Relaxed structures from a DFT study of these cases:
- MoO2Cl2 adsorbed on a full inhibitor layer of tris(dimethylamino)(methyl)silane (bound by SiMe(NMe2)3 + H* → SiC5H15N2* + C2H7N; 1.8 per nm²) on amorphous Al2O3 with 7.2 OH per nm²
- the reaction O-H* + MoO2Cl2 → O-MoO2Cl* + HCl at a full inhibitor layer of tris(dimethylamino)(methyl)silane (bound by SiMe(NMe2)3 + H* → SiC5H15N2* + C2H7N; 1.8 per nm²) on amorphous Al2O3 with 7.2 OH per nm²
- the reaction O-[C5H15N2Si]* + MoO2Cl2 → O-MoOCl2(O[C5H15N2Si])* at a full inhibitor layer of tris(dimethylamino)(methyl)silane (bound by SiMe(NMe2)3 + H* → SiC5H15N2* + C2H7N; 1.8 per nm²) on amorphous Al2O3 with 7.2 OH per nm²
- MoO2Cl2 adsorbed on a full inhibitor layer of tris(dimethylamino)(methyl)silane (bound by SiMe(NMe2)3 + H* → SiC5H15N2* + C2H7N; 1.8 per nm²), less one molecule per cell, on amorphous Al2O3 with 7.2 OH per nm²
- the reaction O-H* + MoO2Cl2 → O-MoO2Cl* + HCl at a full inhibitor layer of tris(dimethylamino)(methyl)silane (bound by SiMe(NMe2)3 + H* → SiC5H15N2* + C2H7N; 1.8 per nm²), less one molecule per cell, on amorphous Al2O3 with 7.2 OH per nm²
- the reaction O-[C5H15N2Si]* + MoO2Cl2 → O-MoO2Cl* + [C5H15N2Si]Cl at a full inhibitor layer of tris(dimethylamino)(methyl)silane (bound by SiMe(NMe2)3 + H* → SiC5H15N2* + C2H7N; 1.8 per nm²), less one molecule per cell, on amorphous Al2O3 with 7.2 OH per nm²

They can include metastable forms and reference structures, such as a clean host or a free molecule. Learned potentials proposed many of the starting structures, and made any amorphous part.

A slab (Al36C5ClH27MoN2O63Si), relaxed in r2SCAN+rVV10 with the first 52 atoms held:
136
Lattice="10.3634 0 0 -0.0736 10.699 0 0 0 27.5" pbc="T T F"
H 0.559 4.656 6
H 9.607 0.713 6.199
H 5.632 10.403 6.731
O 0.467 5.129 6.829
O 9.748 10.666 6.761
H 9.216 6.821 7.071
O 5.081 10.394 7.52
H 5.85 3.325 7.611
H 1.074 0.032 7.696
O 8.667 6.339 7.703
O 9.895 2.857 7.856
O 7.309 9.059 7.923
O 7.394 1.112 8.008
O 5.21 2.731 8.013
O 2.407 3.369 8.13
Al 9.449 4.684 8.081
Al 1.776 5.05 8.104
O 2.843 6.349 8.106
Al 8.641 10.293 8.097
O 1.708 0.529 8.281
Al 1.059 2.227 8.485
Al 5.694 1.061 8.626
O 7.882 4.029 8.639
O 9.609 8.793 8.656
Al 8.473 2.212 8.85
Al 5.698 9.097 8.78
Al 8.071 7.672 8.858
O 3.776 9.044 9.201
Al 3.864 3.176 9.336
O 0.419 4.942 9.326
O 9.387 0.712 9.424
Al 3.141 7.388 9.432
O 4.031 1.361 9.509
O 6.329 7.542 9.528
Al 2.936 10.63 9.5
O 5.972 10.427 9.972
Al 6.879 4.149 10.114
O 0.801 2.328 10.245
O 5.134 4.168 10.174
Al 10.305 8.272 10.16
O 1.593 7.613 10.329
O 9.011 7.104 10.36
O 7.605 2.534 10.503
O 2.728 4.054 10.619
Al 0.226 0.58 10.739
O 4.096 6.629 10.674
Al 0.954 4.024 10.781
O 1.936 10.629 10.955
O 7.274 5.504 11.122
Al 5.875 6.843 11.183
O 9.971 9.604 11.252
Al 4.009 4.947 11.604
Al 5.888 10.128 11.645
Al 8.894 5.929 11.704
O 10.068 4.55 11.961
Al 8.014 1.804 12.083
Al 1.988 7.28 12.085
O 9.742 1.322 12.204
O 6.351 8.442 12.183
O 4.383 10.548 12.502
O 6.927 0.521 12.562
O 2.474 5.652 12.57
O 5.236 5.958 12.613
O 0.271 7.434 12.673
Al 2.545 10.383 12.7
O 4.491 3.587 12.801
Al 10.086 9.139 12.9
O 2.741 8.527 13.076
O 7.607 3.086 13.197
O 2.284 1.442 13.307
O 8.624 5.925 13.511
O 0.883 10.231 13.53
Al 0.378 1.216 13.715
Al 3.497 2.548 13.787
Al 6.006 3.327 13.803
Al 9.705 4.357 13.831
Al 7.054 8.51 13.853
O 8.801 8.628 13.953
Al 5.267 0.184 14.089
Al 2.258 5.422 14.307
Al 5.137 6.147 14.314
O 0.189 2.874 14.392
O 5.041 1.895 14.504
Al 9.948 7.049 14.458
O 0.555 5.517 14.555
O 2.584 3.727 14.798
O 6.496 7.142 14.781
O 6.57 9.972 14.779
O 9.414 0.813 14.946
H 1.637 3.358 14.862
O 6.028 4.714 14.926
O 3.506 6.57 14.873
O 3.789 10.009 14.934
Al 2.835 8.364 14.976
Al 7.642 5.64 15.101
O 0.977 8.04 15.181
O 8.627 4.156 15.35
Al 9.174 2.497 15.68
Al 8.011 10.604 15.658
O 8.852 6.76 15.936
H 3.749 10.383 15.92
H 0.906 8.106 16.145
O 7.621 1.563 16.308
H 8.574 7.611 16.348
H 2.513 1.81 16.635
H 6.871 1.868 16.822
O 2.878 8.384 16.761
O 8.385 9.354 16.795
H 1.594 0.307 16.86
H 4.837 1.903 17.239
H 4.988 7.104 17.187
C 2.382 0.937 17.284
O 10.041 2.564 17.252
N 3.636 0.188 17.392
H 8.742 9.643 17.645
H 6.573 7.715 17.707
C 4.7 1.043 17.909
H 5.628 0.473 17.977
C 5.553 7.485 18.037
Si 3.376 9.219 18.033
H 2.043 1.309 18.258
N 4.903 8.668 18.567
H 5.607 6.691 18.796
O 9.35 0.31 18.902
H 4.47 1.444 18.905
Mo 9.522 2.01 18.887
H 1.14 9.611 19.056
Cl 7.527 2.979 19.439
C 2.115 9.255 19.397
H 6.561 9.473 19.598
H 1.98 8.249 19.802
C 5.526 9.154 19.782
O 0.35 2.418 20.009
H 2.42 9.902 20.224
H 4.984 10.01 20.187
H 5.552 8.378 20.559

A slab (Al36C5Cl2H28MoN2O63Si), relaxed in r2SCAN+rVV10 with the first 52 atoms held:
138
Lattice="10.3634 0 0 -0.0736 10.699 0 0 0 27.5" pbc="T T F"
H 0.559 4.656 6
H 9.607 0.713 6.199
H 5.632 10.403 6.731
O 0.467 5.129 6.829
O 9.748 10.666 6.761
H 9.216 6.821 7.071
O 5.081 10.394 7.52
H 5.85 3.325 7.611
H 1.074 0.032 7.696
O 8.667 6.339 7.703
O 9.895 2.857 7.856
O 7.309 9.059 7.923
O 7.394 1.112 8.008
O 5.21 2.731 8.013
O 2.407 3.369 8.13
Al 9.449 4.684 8.081
Al 1.776 5.05 8.104
O 2.843 6.349 8.106
Al 8.641 10.293 8.097
O 1.708 0.529 8.281
Al 1.059 2.227 8.485
Al 5.694 1.061 8.626
O 7.882 4.029 8.639
O 9.609 8.793 8.656
Al 8.473 2.212 8.85
Al 5.698 9.097 8.78
Al 8.071 7.672 8.858
O 3.776 9.044 9.201
Al 3.864 3.176 9.336
O 0.419 4.942 9.326
O 9.387 0.712 9.424
Al 3.141 7.388 9.432
O 4.031 1.361 9.509
O 6.329 7.542 9.528
Al 2.936 10.63 9.5
O 5.972 10.427 9.972
Al 6.879 4.149 10.114
O 0.801 2.328 10.245
O 5.134 4.168 10.174
Al 10.305 8.272 10.16
O 1.593 7.613 10.329
O 9.011 7.104 10.36
O 7.605 2.534 10.503
O 2.728 4.054 10.619
Al 0.226 0.58 10.739
O 4.096 6.629 10.674
Al 0.954 4.024 10.781
O 1.936 10.629 10.955
O 7.274 5.504 11.122
Al 5.875 6.843 11.183
O 9.971 9.604 11.252
Al 4.009 4.947 11.604
Al 8.886 5.929 11.694
Al 5.904 10.13 11.653
O 10.049 4.546 11.942
Al 8.036 1.807 12.077
Al 1.996 7.242 12.092
O 9.766 1.328 12.215
O 6.368 8.444 12.19
O 6.96 0.517 12.559
O 2.487 5.636 12.616
O 5.251 5.955 12.605
O 4.401 10.513 12.551
O 4.552 3.541 12.735
O 0.277 7.441 12.672
Al 2.545 10.392 12.673
Al 10.093 9.137 12.895
O 2.734 8.546 13.048
O 7.657 3.102 13.181
O 2.319 1.416 13.304
O 8.613 5.942 13.5
O 0.884 10.225 13.542
Al 0.41 1.209 13.715
Al 3.505 2.586 13.775
Al 6.033 3.311 13.768
Al 9.682 4.365 13.795
Al 7.07 8.508 13.859
O 8.817 8.645 13.968
Al 5.274 0.183 14.123
O 0.313 2.917 14.337
Al 5.168 6.13 14.306
Al 2.273 5.364 14.425
Al 9.964 7.039 14.439
O 5.061 1.888 14.493
O 0.539 5.516 14.504
H 1.273 3.254 14.633
O 2.638 3.708 14.758
O 3.549 6.623 14.794
O 6.513 7.145 14.796
O 6.595 9.98 14.801
O 6.069 4.699 14.888
Al 2.851 8.333 14.889
O 9.437 0.92 14.96
O 3.825 9.946 15.033
Al 7.652 5.632 15.095
O 1.004 8.056 15.184
O 8.663 4.151 15.325
Al 8.042 10.661 15.637
Al 9.167 2.535 15.854
O 8.875 6.754 15.934
H 3.76 10.229 15.995
H 0.874 8.143 16.138
H 2.474 1.629 16.271
O 7.597 1.582 16.312
H 8.574 7.595 16.333
H 1.574 0.151 16.676
H 4.716 1.876 16.84
O 2.196 5.591 16.835
O 2.988 8.224 16.754
O 8.453 9.449 16.813
H 6.933 1.828 16.956
C 2.232 0.926 17.072
H 5.367 9.15 17.196
O 10.07 2.605 17.316
H 0.151 3.433 17.508
O 4.821 6.094 17.46
H 9.089 9.674 17.495
N 3.488 0.334 17.579
Mo 3.237 6.673 17.671
C 4.467 1.417 17.801
H 1.676 1.485 17.828
H 6.208 7.998 18.226
C 5.618 8.914 18.228
H 5.377 1.017 18.257
H 4.073 2.204 18.455
H 6.247 9.713 18.642
N 4.397 8.704 19.037
Si 3.234 10.03 19.005
Cl 1.29 9.302 19.084
Cl 2.549 6.126 19.809
H 5.327 7.363 20.357
C 4.797 8.315 20.401
C 3.448 0.369 20.541
H 2.789 1.237 20.454
H 4.464 0.734 20.706
H 5.46 9.063 20.851
H 3.924 8.182 21.036
H 3.068 10.509 21.425

A slab (Al36ClH13MoO63), relaxed in r2SCAN+rVV10 with the first 52 atoms held:
114
Lattice="10.3634 0 0 -0.0736 10.699 0 0 0 27.5" pbc="T T F"
H 0.559 4.656 6
H 9.607 0.713 6.199
H 5.632 10.403 6.731
O 0.467 5.129 6.829
O 9.748 10.666 6.761
H 9.216 6.821 7.071
O 5.081 10.394 7.52
H 5.85 3.325 7.611
H 1.074 0.032 7.696
O 8.667 6.339 7.703
O 9.895 2.857 7.856
O 7.309 9.059 7.923
O 7.394 1.112 8.008
O 5.21 2.731 8.013
O 2.407 3.369 8.13
Al 9.449 4.684 8.081
Al 1.776 5.05 8.104
O 2.843 6.349 8.106
Al 8.641 10.293 8.097
O 1.708 0.529 8.281
Al 1.059 2.227 8.485
Al 5.694 1.061 8.626
O 7.882 4.029 8.639
O 9.609 8.793 8.656
Al 8.473 2.212 8.85
Al 5.698 9.097 8.78
Al 8.071 7.672 8.858
O 3.776 9.044 9.201
Al 3.864 3.176 9.336
O 0.419 4.942 9.326
O 9.387 0.712 9.424
Al 3.141 7.388 9.432
O 4.031 1.361 9.509
O 6.329 7.542 9.528
Al 2.936 10.63 9.5
O 5.972 10.427 9.972
Al 6.879 4.149 10.114
O 0.801 2.328 10.245
O 5.134 4.168 10.174
Al 10.305 8.272 10.16
O 1.593 7.613 10.329
O 9.011 7.104 10.36
O 7.605 2.534 10.503
O 2.728 4.054 10.619
Al 0.226 0.58 10.739
O 4.096 6.629 10.674
Al 0.954 4.024 10.781
O 1.936 10.629 10.955
O 7.274 5.504 11.122
Al 5.875 6.843 11.183
O 9.971 9.604 11.252
Al 4.009 4.947 11.604
Al 5.89 10.117 11.64
Al 8.887 5.93 11.703
O 10.058 4.553 11.949
Al 8.02 1.816 12.088
Al 1.995 7.26 12.082
O 9.747 1.321 12.21
O 6.386 8.454 12.191
O 4.394 10.525 12.515
O 6.884 0.554 12.578
O 2.483 5.648 12.582
O 5.233 5.978 12.623
O 0.287 7.441 12.678
Al 2.553 10.411 12.674
O 4.532 3.559 12.755
Al 10.102 9.136 12.897
O 2.741 8.547 13.046
O 7.645 3.119 13.176
O 2.323 1.427 13.316
O 8.625 5.936 13.512
O 0.89 10.233 13.535
Al 0.403 1.215 13.713
Al 3.508 2.59 13.819
Al 6.027 3.335 13.775
Al 9.687 4.372 13.813
Al 7.083 8.514 13.874
Al 5.379 0.243 14.03
O 8.832 8.635 13.97
O 0.322 2.926 14.32
Al 2.273 5.354 14.341
Al 5.16 6.138 14.336
O 5.08 1.908 14.495
O 0.556 5.527 14.53
Al 9.971 7.049 14.459
H 1.272 3.255 14.642
O 2.636 3.732 14.78
O 3.509 6.597 14.844
O 6.516 7.152 14.791
O 6.634 10.001 14.796
O 9.408 0.934 14.923
O 6.074 4.71 14.895
Al 2.855 8.345 14.879
O 3.889 9.953 14.944
Al 7.654 5.633 15.119
O 1.02 8.071 15.198
O 8.673 4.14 15.344
Al 8.065 10.664 15.671
Al 9.2 2.525 15.877
O 8.879 6.754 15.94
H 3.921 10.111 15.898
H 0.839 8.281 16.122
O 7.645 1.569 16.396
H 8.585 7.589 16.361
O 3.097 8.359 16.732
O 8.516 9.417 16.79
H 7.056 1.792 17.116
O 10.202 2.48 17.261
O 2.367 5.644 17.336
O 5.066 6.283 17.288
H 0.392 3.223 17.504
H 8.914 9.655 17.629
Mo 3.508 6.859 17.671
Cl 3.431 7.345 19.881
